Relaxed structures from a DFT study of Mn on Ga's site at the P core of the 30° Shockley partial in GaP (F-43m)

They can include metastable forms and reference structures, such as a clean host or a free molecule. Learned potentials proposed many of the starting structures, and made any amorphous part.

The defect in the perfect supercell (Ga287MnP288, charge +2, net moment 2 μB), relaxed in r2SCAN:
576
Lattice="20.0321 -18.8864 0 20.0321 18.8864 0 0 0 15.4207" pbc="T T T"
P 20.033 -16.525 0.001
Ga 22.26 -15.739 0
P 15.582 -13.378 0
P 22.259 -13.378 0
Ga 17.808 -12.592 0
Ga 24.485 -12.593 0
P 11.129 -10.231 0
P 17.807 -10.231 0
Ga 13.355 -9.445 0
Ga 20.033 -9.444 0
Ga 26.711 -9.444 -0.001
P 13.355 -7.084 0
P 20.033 -7.083 -0.001
Ga 8.904 -6.297 0
Ga 15.581 -6.297 0
Ga 22.257 -6.295 -0.001
P 8.903 -3.936 0
P 15.58 -3.936 -0.001
P 22.257 -3.935 -0.001
P 28.934 -3.93 -0.001
P 35.615 -3.933 0.007
Ga 11.129 -3.151 0
Ga 4.454 -3.148 0
Ga 17.805 -3.149 -0.001
Ga 24.48 -3.146 -0.001
Ga 31.155 -3.135 0.014
P 4.452 -0.788 0.001
P 11.128 -0.789 -0.001
P 17.806 -0.788 -0.001
P 24.482 -0.786 0
P 31.16 -0.776 0.005
P 37.84 -0.786 0.003
Ga 0.004 0.001 0.002
Ga 6.679 -0.002 0
Ga 13.354 -0.004 -0.001
Ga 20.031 -0.001 -0.001
Ga 26.706 0.002 0
Ga 33.389 0.002 0.005
P 6.678 2.36 0
P 13.354 2.359 -0.001
P 20.031 2.36 0
P 26.708 2.361 0
P 33.388 2.363 0.002
Ga 8.903 3.143 -0.001
Ga 15.58 3.143 -0.001
Ga 22.257 3.147 0
Ga 28.933 3.148 0.001
Ga 35.615 3.148 0.002
P 8.903 5.508 -0.001
P 15.581 5.507 -0.001
P 22.258 5.508 0.001
P 28.935 5.508 0.001
Ga 17.808 6.292 0
Ga 24.483 6.295 0
Ga 31.161 6.294 0.001
P 17.808 8.654 0.001
P 24.483 8.655 0.001
Ga 20.035 9.441 0.001
Ga 26.71 9.442 0.001
P 20.033 11.802 0.002
P 26.709 11.802 0.001
Ga 15.595 12.595 0.006
Ga 22.261 12.591 0.001
P 22.258 14.951 0.001
Ga 17.814 15.742 0.003
Ga 18.922 -15.738 1.929
P 18.92 -13.378 1.928
P 25.596 -13.379 1.927
Ga 14.469 -12.591 1.929
Ga 21.146 -12.592 1.928
P 14.468 -10.231 1.927
P 21.146 -10.231 1.926
P 27.822 -10.232 1.926
Ga 10.016 -9.445 1.928
Ga 16.695 -9.444 1.927
Ga 23.371 -9.444 1.927
P 10.016 -7.084 1.928
P 16.694 -7.083 1.927
P 23.373 -7.083 1.924
P 30.051 -7.083 1.923
Ga 12.242 -6.298 1.928
Ga 18.919 -6.296 1.927
Ga 25.598 -6.292 1.928
Ga 32.274 -6.288 1.93
P 5.564 -3.936 1.928
P 12.241 -3.936 1.927
P 18.919 -3.935 1.927
P 25.595 -3.934 1.926
P 32.276 -3.93 1.933
Ga 14.467 -3.15 1.927
Ga 7.791 -3.15 1.928
Ga 21.143 -3.147 1.926
Ga 27.818 -3.144 1.931
Ga 34.503 -3.142 1.934
P 1.114 -0.787 1.929
P 7.79 -0.789 1.927
P 14.467 -0.788 1.927
P 21.144 -0.787 1.927
P 27.821 -0.785 1.928
P 34.502 -0.784 1.931
Ga 3.341 0 1.928
Ga 10.016 -0.003 1.927
Ga 16.692 -0.003 1.926
Ga 23.368 0.001 1.927
Ga 30.044 0.004 1.935
Ga 36.729 0.003 1.931
P 3.339 2.36 1.928
P 10.015 2.359 1.927
P 16.693 2.36 1.927
P 23.37 2.361 1.928
P 30.048 2.364 1.929
P 36.727 2.362 1.929
Ga 5.565 3.145 1.928
Ga 12.241 3.143 1.926
Ga 18.919 3.145 1.927
Ga 25.595 3.148 1.928
Ga 32.275 3.149 1.93
P 12.241 5.508 1.925
P 18.919 5.507 1.928
P 25.596 5.508 1.929
P 32.275 5.509 1.928
Ga 7.789 6.292 1.927
Ga 14.465 6.29 1.923
Ga 21.145 6.294 1.928
Ga 27.822 6.295 1.929
P 14.469 8.658 1.926
P 21.145 8.655 1.929
P 27.823 8.655 1.928
Ga 10.015 9.441 1.926
Ga 16.696 9.441 1.926
Ga 23.372 9.442 1.929
P 16.7 11.802 1.936
P 23.37 11.803 1.929
Ga 18.927 12.594 1.929
Ga 25.598 12.59 1.928
P 18.921 14.952 1.931
Ga 21.149 15.74 1.929
P 20.033 -16.526 3.856
Ga 22.259 -15.74 3.856
P 15.582 -13.378 3.856
P 22.258 -13.379 3.855
Ga 17.808 -12.591 3.855
Ga 24.483 -12.593 3.854
P 11.13 -10.231 3.855
P 17.807 -10.231 3.855
P 24.483 -10.232 3.854
Ga 13.356 -9.444 3.855
Ga 20.033 -9.444 3.854
Ga 26.707 -9.446 3.853
P 13.355 -7.084 3.855
P 20.034 -7.083 3.853
P 26.71 -7.084 3.852
Ga 8.903 -6.297 3.856
Ga 15.581 -6.297 3.855
Ga 22.259 -6.295 3.853
Ga 28.933 -6.294 3.853
P 8.902 -3.937 3.855
P 15.58 -3.936 3.854
P 22.258 -3.935 3.854
P 28.936 -3.934 3.854
P 35.614 -3.933 3.859
Ga 11.129 -3.15 3.855
Ga 4.453 -3.148 3.856
Ga 17.805 -3.149 3.854
Ga 24.481 -3.146 3.855
Ga 31.158 -3.143 3.861
P 4.452 -0.788 3.856
P 11.128 -0.789 3.854
P 17.805 -0.788 3.854
P 24.483 -0.787 3.855
P 31.162 -0.785 3.858
P 37.84 -0.786 3.857
Ga 0.002 0.001 3.857
Ga 6.678 -0.002 3.855
Ga 13.354 -0.003 3.854
Ga 20.031 -0.001 3.854
Ga 26.706 0.001 3.856
Ga 33.388 0.003 3.859
P 6.677 2.359 3.855
P 13.353 2.359 3.854
P 20.031 2.36 3.855
P 26.709 2.361 3.856
P 33.388 2.362 3.857
Ga 8.902 3.144 3.854
Ga 15.578 3.145 3.853
Ga 22.257 3.147 3.855
Ga 28.934 3.148 3.858
Ga 35.614 3.149 3.857
P 8.902 5.506 3.854
P 15.579 5.509 3.853
P 22.258 5.508 3.856
P 28.936 5.508 3.856
Ga 11.127 6.292 3.853
Ga 17.806 6.293 3.854
Ga 24.483 6.295 3.856
Ga 31.162 6.295 3.856
P 11.128 8.654 3.852
P 17.806 8.655 3.856
P 24.483 8.655 3.856
Ga 13.351 9.442 3.853
Ga 20.033 9.443 3.855
Ga 26.71 9.441 3.856
P 13.358 11.803 3.858
P 20.032 11.803 3.859
P 26.709 11.802 3.856
Ga 15.582 12.595 3.858
Ga 22.26 12.592 3.856
P 22.258 14.951 3.857
Ga 17.809 15.741 3.858
Ga 18.921 -15.739 5.783
P 18.92 -13.379 5.783
P 25.596 -13.38 5.781
Ga 14.469 -12.591 5.783
Ga 21.145 -12.592 5.782
P 14.469 -10.231 5.783
P 21.145 -10.232 5.782
P 27.821 -10.233 5.78
Ga 10.017 -9.445 5.783
Ga 16.695 -9.444 5.782
Ga 23.37 -9.445 5.781
P 10.016 -7.084 5.783
P 16.695 -7.083 5.782
P 23.371 -7.084 5.78
P 30.047 -7.085 5.779
Ga 12.242 -6.297 5.783
Ga 18.92 -6.296 5.781
Ga 25.594 -6.295 5.779
Ga 32.267 -6.292 5.782
P 5.564 -3.936 5.784
P 12.241 -3.937 5.782
P 18.919 -3.935 5.782
P 25.596 -3.935 5.781
P 32.275 -3.934 5.786
Ga 14.467 -3.15 5.782
Ga 7.79 -3.15 5.783
Ga 21.144 -3.148 5.781
Ga 27.819 -3.146 5.782
Ga 34.501 -3.145 5.786
P 1.114 -0.787 5.784
P 7.79 -0.789 5.782
P 14.466 -0.788 5.782
P 21.144 -0.788 5.782
P 27.822 -0.787 5.783
P 34.501 -0.786 5.785
Ga 3.34 -0.001 5.783
Ga 10.015 -0.003 5.782
Ga 16.692 -0.002 5.781
Ga 23.369 0 5.782
Ga 30.046 0.001 5.785
Ga 36.727 0.001 5.785
P 3.339 2.36 5.783
P 10.015 2.358 5.782
P 16.692 2.361 5.781
P 23.37 2.36 5.782
P 30.049 2.361 5.785
P 36.726 2.361 5.784
Ga 5.564 3.145 5.782
Ga 12.24 3.143 5.781
Ga 18.918 3.146 5.782
Ga 25.595 3.147 5.783
Ga 32.275 3.149 5.784
P 12.24 5.505 5.78
P 18.918 5.508 5.782
P 25.596 5.508 5.783
P 32.275 5.508 5.784
Ga 7.788 6.292 5.781
Ga 14.464 6.291 5.78
Ga 21.145 6.294 5.783
Ga 27.822 6.293 5.784
P 14.467 8.654 5.78
P 21.144 8.655 5.784
P 27.823 8.654 5.784
Ga 10.013 9.44 5.779
Ga 16.693 9.442 5.783
Ga 23.371 9.443 5.784
P 16.693 11.803 5.786
P 23.369 11.802 5.785
Ga 18.92 12.593 5.785
Ga 25.596 12.59 5.784
P 18.92 14.952 5.785
Ga 21.147 15.74 5.784
P 20.032 -16.526 7.711
Ga 22.258 -15.74 7.71
P 15.581 -13.378 7.711
P 22.258 -13.38 7.71
Ga 17.808 -12.592 7.71
Ga 24.483 -12.594 7.708
P 11.13 -10.232 7.711
P 17.807 -10.231 7.71
P 24.482 -10.233 7.708
Ga 13.356 -9.445 7.71
Ga 20.033 -9.444 7.709
Ga 26.706 -9.447 7.706
P 13.355 -7.084 7.71
P 20.032 -7.084 7.709
P 26.707 -7.085 7.707
Ga 8.903 -6.298 7.71
Ga 15.581 -6.297 7.71
Ga 22.257 -6.295 7.707
Ga 28.929 -6.295 7.703
P 8.902 -3.937 7.71
P 15.58 -3.936 7.709
P 22.257 -3.935 7.709
P 28.934 -3.936 7.71
P 35.613 -3.935 7.713
Ga 11.128 -3.151 7.71
Ga 4.452 -3.148 7.711
Ga 17.805 -3.149 7.709
Ga 24.48 -3.146 7.708
Ga 31.158 -3.147 7.712
P 4.451 -0.788 7.711
P 11.128 -0.79 7.71
P 17.805 -0.787 7.709
P 24.482 -0.787 7.71
P 31.162 -0.788 7.713
P 37.839 -0.787 7.712
Ga 0.002 0 7.711
Ga 6.677 -0.003 7.71
Ga 13.353 -0.004 7.709
Ga 20.03 -0.001 7.709
Ga 26.706 0.001 7.709
Ga 33.388 0.001 7.712
P 6.677 2.358 7.709
P 13.354 2.358 7.709
P 20.031 2.36 7.709
P 26.709 2.36 7.711
P 33.388 2.361 7.712
Ga 8.902 3.143 7.709
Ga 15.579 3.142 7.709
Ga 22.257 3.147 7.71
Ga 28.934 3.146 7.711
Ga 35.614 3.148 7.711
P 8.902 5.505 7.708
P 15.58 5.506 7.707
P 22.257 5.507 7.71
P 28.936 5.507 7.712
Ga 11.126 6.29 7.707
Ga 17.806 6.292 7.71
Ga 24.483 6.294 7.71
Ga 31.162 6.294 7.711
P 11.127 8.652 7.706
P 17.806 8.654 7.71
P 24.483 8.655 7.711
Ga 13.351 9.438 7.707
Ga 20.032 9.442 7.712
Ga 26.71 9.441 7.711
P 13.355 11.8 7.707
P 20.029 11.802 7.713
P 26.709 11.802 7.711
Ga 15.579 12.593 7.713
Ga 22.258 12.592 7.713
P 22.257 14.951 7.712
Ga 17.808 15.74 7.712
Ga 18.921 -15.739 9.638
P 18.92 -13.379 9.638
P 25.595 -13.381 9.636
Ga 14.469 -12.592 9.638
Ga 21.146 -12.593 9.637
P 14.468 -10.232 9.638
P 21.145 -10.232 9.637
P 27.82 -10.234 9.634
Ga 10.016 -9.445 9.638
Ga 16.694 -9.445 9.637
Ga 23.37 -9.445 9.635
P 10.016 -7.084 9.638
P 16.694 -7.084 9.637
P 23.369 -7.084 9.636
P 30.044 -7.088 9.632
Ga 12.242 -6.298 9.638
Ga 18.919 -6.296 9.637
Ga 25.592 -6.293 9.629
Ga 32.266 -6.299 9.634
P 5.564 -3.937 9.638
P 12.241 -3.937 9.637
P 18.918 -3.935 9.637
P 25.594 -3.935 9.636
P 32.274 -3.939 9.643
Ga 7.791 -3.15 9.638
Ga 14.467 -3.151 9.637
Ga 21.143 -3.148 9.636
Ga 27.817 -3.145 9.634
Ga 34.5 -3.147 9.639
P 1.113 -0.788 9.639
P 7.79 -0.789 9.637
P 14.467 -0.789 9.637
P 21.144 -0.788 9.637
P 27.821 -0.786 9.638
P 34.5 -0.788 9.64
Ga 3.34 -0.001 9.638
Ga 10.015 -0.005 9.637
Ga 16.692 -0.003 9.637
Ga 23.368 0 9.637
Ga 30.045 -0.002 9.637
Ga 36.727 0.001 9.639
P 3.338 2.359 9.637
P 10.015 2.357 9.636
P 16.693 2.359 9.636
P 23.37 2.36 9.637
P 30.049 2.359 9.641
P 36.726 2.36 9.639
Ga 5.564 3.144 9.636
Ga 12.24 3.14 9.636
Ga 18.919 3.145 9.637
Ga 25.595 3.148 9.638
Ga 32.275 3.147 9.638
P 12.241 5.504 9.635
P 18.919 5.507 9.637
P 25.596 5.508 9.638
P 32.275 5.507 9.639
Ga 7.788 6.29 9.634
Ga 14.466 6.283 9.636
Ga 21.145 6.293 9.638
Ga 27.822 6.294 9.638
P 14.471 8.647 9.629
P 21.145 8.654 9.638
P 27.822 8.655 9.639
Ga 10.011 9.437 9.631
Ga 16.694 9.439 9.639
Ga 23.371 9.442 9.638
P 16.69 11.8 9.64
P 23.37 11.802 9.639
Ga 18.92 12.593 9.643
Ga 25.597 12.59 9.638
P 18.918 14.951 9.64
Ga 21.147 15.739 9.64
P 20.032 -16.527 11.566
Ga 22.26 -15.74 11.565
P 15.581 -13.379 11.566
P 22.258 -13.379 11.565
Ga 17.808 -12.593 11.565
Ga 24.484 -12.594 11.563
P 11.129 -10.232 11.566
P 17.807 -10.232 11.565
P 24.482 -10.232 11.564
Ga 13.355 -9.445 11.566
Ga 20.033 -9.444 11.564
Ga 26.708 -9.447 11.56
P 13.355 -7.084 11.565
P 20.032 -7.084 11.565
P 26.701 -7.086 11.561
Ga 8.903 -6.297 11.566
Ga 15.581 -6.297 11.565
Ga 22.257 -6.295 11.563
Ga 28.924 -6.294 11.55
P 8.903 -3.937 11.566
P 15.58 -3.936 11.565
P 22.256 -3.935 11.564
P 28.93 -3.935 11.565
P 35.608 -3.938 11.569
Ga 11.129 -3.151 11.565
Ga 31.156 -3.152 11.567
Ga 4.453 -3.149 11.566
Ga 17.805 -3.149 11.564
Ga 24.48 -3.146 11.564
P 4.451 -0.788 11.566
P 11.128 -0.789 11.565
P 17.805 -0.788 11.564
P 24.482 -0.787 11.565
P 31.161 -0.788 11.57
P 37.838 -0.788 11.567
Ga 0.003 0 11.566
Ga 6.678 -0.003 11.565
Ga 13.354 -0.005 11.565
Ga 20.03 -0.001 11.564
Ga 26.706 0.002 11.565
Ga 33.388 -0.002 11.566
P 6.677 2.359 11.565
P 13.354 2.358 11.564
P 20.031 2.36 11.565
P 26.708 2.361 11.566
P 33.387 2.36 11.567
Ga 8.902 3.141 11.564
Ga 15.58 3.142 11.565
Ga 22.257 3.147 11.565
Ga 28.933 3.147 11.566
Ga 35.614 3.146 11.566
P 8.902 5.505 11.562
P 15.581 5.505 11.564
P 22.257 5.508 11.566
P 28.935 5.508 11.566
Ga 11.127 6.284 11.562
Ga 17.807 6.291 11.565
Ga 24.483 6.295 11.566
Ga 31.161 6.294 11.566
P 11.128 8.65 11.558
P 17.808 8.653 11.565
P 24.483 8.655 11.566
Ga 13.356 9.425 11.558
Ga 20.034 9.441 11.566
Ga 26.71 9.442 11.566
P 13.344 11.787 11.568
P 20.032 11.802 11.567
P 26.709 11.802 11.566
Ga 15.578 12.589 11.574
Ga 22.26 12.591 11.567
P 22.258 14.951 11.567
Ga 17.808 15.739 11.568
Ga 18.922 -15.74 13.494
P 18.919 -13.379 13.493
P 25.597 -13.378 13.492
Ga 14.469 -12.592 13.494
Ga 21.146 -12.593 13.493
P 14.468 -10.231 13.493
P 21.145 -10.232 13.492
P 27.82 -10.231 13.489
Ga 10.016 -9.445 13.493
Ga 16.694 -9.445 13.493
Ga 23.371 -9.444 13.492
P 10.016 -7.084 13.493
P 16.694 -7.084 13.492
P 23.37 -7.083 13.492
P 30.05 -7.079 13.476
Ga 12.242 -6.298 13.493
Ga 18.919 -6.296 13.492
Ga 25.595 -6.293 13.491
Mn 32.274 -6.294 13.492
P 5.564 -3.936 13.494
P 12.242 -3.937 13.493
P 18.918 -3.936 13.492
P 25.594 -3.934 13.492
P 32.267 -3.935 13.51
Ga 14.467 -3.151 13.492
Ga 7.791 -3.15 13.493
Ga 21.143 -3.148 13.492
Ga 27.817 -3.144 13.493
Ga 34.504 -3.149 13.5
P 1.113 -0.787 13.494
P 7.79 -0.789 13.493
P 14.467 -0.789 13.492
P 21.144 -0.788 13.492
P 27.82 -0.785 13.493
P 34.498 -0.785 13.496
Ga 3.342 -0.001 13.493
Ga 10.016 -0.004 13.492
Ga 16.693 -0.003 13.492
Ga 23.368 0.001 13.492
Ga 30.044 0.001 13.495
Ga 36.731 -0.001 13.495
P 3.339 2.361 13.493
P 10.016 2.359 13.492
P 16.693 2.359 13.492
P 23.37 2.361 13.493
P 30.048 2.362 13.494
P 36.725 2.36 13.494
Ga 5.567 3.145 13.492
Ga 12.241 3.142 13.492
Ga 18.919 3.145 13.492
Ga 25.595 3.148 13.493
Ga 32.274 3.147 13.494
P 12.242 5.507 13.491
P 18.919 5.507 13.493
P 25.596 5.508 13.494
P 32.274 5.508 13.494
Ga 7.793 6.289 13.491
Ga 14.468 6.287 13.492
Ga 21.145 6.294 13.493
Ga 27.822 6.295 13.493
P 14.47 8.653 13.49
P 21.145 8.655 13.494
P 27.822 8.655 13.494
Ga 10.02 9.438 13.485
Ga 16.697 9.438 13.493
Ga 23.372 9.442 13.494
P 16.694 11.8 13.496
P 23.371 11.803 13.494
Ga 18.925 12.591 13.495
Ga 25.598 12.59 13.494
P 18.919 14.951 13.495
Ga 21.149 15.739 13.494
P 24.484 -10.231 15.419
P 26.712 -7.083 15.415
Ga 28.94 -6.289 15.419
Ga 11.129 6.291 15.418
P 11.13 8.659 15.417
Ga 13.356 9.443 15.413
P 13.362 11.814 15.417
